Relaxed surfaces of WHf2Ti6N9 (R3m)

Miller indices refer to the conventional cell with roughly a = 9.1 Å, c = 22.5 Å. A slab's termination, or an adsorbate's site, needn't be the most stable one. Unless it was free, the lattice is the bulk crystal's, which may come from another functional.

A (01-12) slab (12 Hf, 54 N, 36 Ti and 6 W atoms), relaxed in r2SCAN with the first 36 atoms held:
108
Lattice="9.1677 0 0 0 9.1618 0 0 0 26.0019" pbc="T T F"
N 3.083 0 11.905
N 9.029 0 11.859
N 2.992 3.047 11.916
Ti 1.49 4.581 11.876
N 2.992 6.115 11.916
N 6.157 0 11.986
W 1.477 1.385 12.021
Hf 4.599 1.532 11.952
Ti 7.609 1.558 11.958
N 0.011 3.031 11.961
N 6.151 3.067 11.994
Ti 4.655 4.581 12.007
Ti 7.645 4.581 12.021
N 0.011 6.13 11.961
N 6.151 6.095 11.994
Hf 4.599 7.63 11.952
Ti 7.609 7.603 11.958
W 1.477 7.777 12.021
W 0.093 0 13.98
Ti 2.971 0 14.056
N 7.662 1.513 14.109
N 1.507 1.577 14.136
Hf 3.064 3.067 14.124
Ti 6.162 3.097 14.121
Ti 9.121 3.086 14.105
N 1.472 4.581 14.09
N 4.638 4.581 14.136
N 7.652 4.581 14.125
Hf 3.064 6.095 14.124
Ti 6.162 6.065 14.121
Ti 9.121 6.076 14.105
N 1.507 7.585 14.136
N 7.662 7.649 14.109
Ti 6.146 0 14.186
N 4.615 1.506 14.152
N 4.615 7.656 14.152
N 6.053 0 7.548
N 0.048 0 7.599
N 3.045 0 7.627
Hf 7.645 1.56 7.645
N 3.042 3.042 7.558
N 0.026 3.089 7.609
N 6.08 3.094 7.556
N 0.026 6.073 7.609
N 3.042 6.12 7.558
N 6.08 6.068 7.556
Hf 7.645 7.602 7.645
Ti 1.594 1.547 7.798
Ti 4.517 1.495 7.771
Ti 1.537 4.581 7.809
W 4.455 4.581 7.845
Ti 7.736 4.581 7.785
Ti 1.594 7.615 7.798
Ti 4.517 7.667 7.771
N 7.68 1.516 9.743
N 7.68 7.646 9.743
Ti 3.015 0 9.777
Ti 6.117 0 9.798
Ti 9.156 0 9.758
N 1.523 1.521 9.829
N 4.535 1.517 9.756
Ti 0.049 3.075 9.835
Ti 3.018 3.094 9.751
Hf 6.118 3.055 9.797
N 1.523 4.581 9.807
N 7.704 4.581 9.81
Ti 0.049 6.087 9.835
Ti 3.018 6.068 9.751
Hf 6.118 6.107 9.797
N 1.523 7.64 9.829
N 4.535 7.645 9.756
N 4.531 4.581 9.9
N 9.099 0 16.196
N 6.121 3.076 16.202
Ti 7.633 4.581 16.23
N 6.121 6.086 16.202
N 3.093 0 16.292
N 6.092 0 16.259
Hf 1.512 1.537 16.297
Ti 4.62 1.513 16.307
Ti 7.58 1.51 16.271
N 3.084 3.063 16.315
N 9.11 3.064 16.325
Ti 1.505 4.581 16.274
Ti 4.584 4.581 16.341
N 3.084 6.099 16.315
N 9.11 6.098 16.325
Hf 1.512 7.625 16.297
Ti 4.62 7.648 16.307
Ti 7.58 7.652 16.271
W 5.983 2.991 18.205
W 5.983 6.171 18.205
Ti 3.135 0 18.346
Ti 6.074 0 18.262
Ti 8.991 0 18.287
Ti 3.126 3.112 18.314
Ti 3.126 6.05 18.314
Hf 9.121 3.03 18.422
Hf 9.121 6.132 18.422
N 1.506 1.504 18.479
N 4.537 1.508 18.522
N 7.546 1.512 18.51
N 1.538 4.581 18.532
N 7.537 4.581 18.459
N 1.506 7.658 18.479
N 4.537 7.653 18.522
N 7.546 7.65 18.51
N 4.611 4.581 18.598

A (01-12) slab (12 Hf, 54 N, 36 Ti and 6 W atoms), relaxed in r2SCAN with the first 36 atoms held:
108
Lattice="9.1677 0 0 0 9.1618 0 0 0 25.9306" pbc="T T F"
N 3.121 0 11.924
N 6.122 0 11.914
N 9.126 0 11.868
Hf 1.546 1.535 11.932
Ti 4.664 1.495 11.941
Ti 7.579 1.489 11.891
N 6.125 3.063 11.942
N 9.135 3.064 11.877
Ti 1.555 4.581 11.926
Ti 4.601 4.581 11.875
Ti 7.638 4.581 11.861
N 6.125 6.099 11.942
N 9.135 6.098 11.877
Hf 1.546 7.626 11.932
Ti 4.664 7.667 11.941
Ti 7.579 7.673 11.891
N 3.115 3.056 11.95
N 3.115 6.106 11.95
Ti 6.091 0 13.998
N 7.593 1.534 14.038
N 4.463 4.581 13.98
N 7.684 4.581 14.027
N 7.593 7.628 14.038
Ti 0.089 0 14.129
Ti 3.079 0 14.143
N 1.585 1.514 14.115
N 4.613 1.55 14.083
Hf 0.033 3.049 14.074
Ti 3.043 3.023 14.079
W 6.078 3.196 14.143
N 1.591 4.581 14.107
W 6.078 5.966 14.143
Hf 0.033 6.112 14.074
Ti 3.043 6.139 14.079
N 1.585 7.648 14.115
N 4.613 7.612 14.083
N 3.09 0 7.325
N 9.138 0 7.277
N 3.025 3.048 7.535
N 3.025 6.114 7.535
N 6.199 0 7.567
Hf 4.638 1.554 7.612
N 0.034 3.033 7.598
N 6.191 3.07 7.58
N 0.034 6.129 7.598
N 6.191 6.091 7.58
Hf 4.638 7.608 7.612
Ti 1.469 4.581 7.742
W 1.52 1.37 7.778
Ti 7.739 1.538 7.751
Ti 4.686 4.581 7.776
Ti 7.642 4.581 7.792
Ti 7.739 7.624 7.751
W 1.52 7.792 7.778
Ti 3.021 0 9.626
W 9.148 0 9.645
N 4.631 1.496 9.71
N 7.654 1.546 9.747
N 7.654 7.616 9.747
N 4.631 7.665 9.71
Ti 6.181 0 9.838
N 1.507 1.543 9.784
Hf 3.083 3.068 9.775
Ti 6.175 3.069 9.795
Ti 9.16 3.087 9.773
N 1.493 4.581 9.756
N 4.679 4.581 9.78
N 7.656 4.581 9.778
Hf 3.083 6.094 9.775
Ti 6.175 6.093 9.795
Ti 9.16 6.075 9.773
N 1.507 7.619 9.784
W 4.697 4.581 16.095
N 3.082 0 16.227
N 6.071 0 16.197
Ti 1.577 1.483 16.213
Ti 4.571 1.497 16.196
Hf 7.66 1.513 16.229
N 3.093 3.064 16.229
Ti 7.558 4.581 16.16
N 3.093 6.097 16.229
Hf 7.66 7.649 16.229
Ti 1.577 7.678 16.213
Ti 4.571 7.665 16.196
N 0.074 0 16.252
N 0.041 3.082 16.265
Ti 1.568 4.581 16.259
N 0.041 6.08 16.265
N 6.101 3.023 16.358
N 6.101 6.139 16.358
Ti 3.083 0 18.211
Ti 6.055 0 18.247
Ti 0.107 3.099 18.246
Ti 2.998 3.05 18.214
Ti 0.107 6.063 18.246
Ti 2.998 6.111 18.214
Ti 0.074 0 18.255
N 1.551 1.535 18.389
N 4.557 1.5 18.438
Hf 6.121 3.001 18.424
N 1.568 4.581 18.436
N 4.558 4.581 18.367
Hf 6.121 6.161 18.424
N 1.551 7.627 18.389
N 4.557 7.662 18.438
N 7.677 1.502 18.462
N 7.697 4.581 18.461
N 7.677 7.659 18.462
